Relaxed structures from a DFT study of gaseous PH2(SH); name: (sulfanyl)phosphine

They can include metastable forms and fragments. An ion may have rearranged or come apart. Learned potentials proposed many of the starting structures.

The neutral form of PH2(SH) (3 H, 1 P and 1 S atoms, singlet), relaxed in ωB97X-D3(BJ):
5
pbc="F F F"
P -0.423 0.051 0.676
H 0.683 0.568 1.39
H -0.915 1.331 0.332
S 0.58 -0.359 -1.135
H 0.075 -1.591 -1.263

The cation of PH2(SH) (3 H, 1 P and 1 S atoms, charge +1, doublet), relaxed in ωB97X-D3(BJ):
5
pbc="F F F"
P -0.5 0.347 0.415
H 0.636 0.89 1.044
H -1.144 1.371 -0.298
S 0.045 -1.009 -0.976
H 0.963 -1.6 -0.184

The anion of PH2(SH) (3 H, 1 P and 1 S atoms, charge -1, doublet), relaxed in ωB97X-D3(BJ):
5
pbc="F F F"
P -0.584 0.055 0.995
H 0.644 0.588 1.46
H -1.013 1.3 0.469
S 0.739 -0.356 -1.461
H 0.214 -1.586 -1.463

The neutral form of PH(SH) (2 H, 1 P and 1 S atoms, doublet), relaxed in ωB97X-D3(BJ):
4
pbc="F F F"
P -0.279 -0.288 0.983
H -1.539 -0.732 0.506
S 0.302 0.291 -0.925
H 1.516 0.73 -0.564

The cation of PH(SH) (2 H, 1 P and 1 S atoms, charge +1, singlet), relaxed in ωB97X-D3(BJ):
4
pbc="F F F"
P -0.247 -0.286 0.931
H -1.532 -0.705 0.492
S 0.269 0.284 -0.875
H 1.51 0.708 -0.548

The anion of PH(SH) (2 H, 1 P and 1 S atoms, charge -1, singlet), relaxed in ωB97X-D3(BJ):
4
pbc="F F F"
P -0.273 -0.809 0.865
H -1.55 -0.209 0.635
S 0.649 -0.083 -0.935
H 1.174 1.102 -0.564
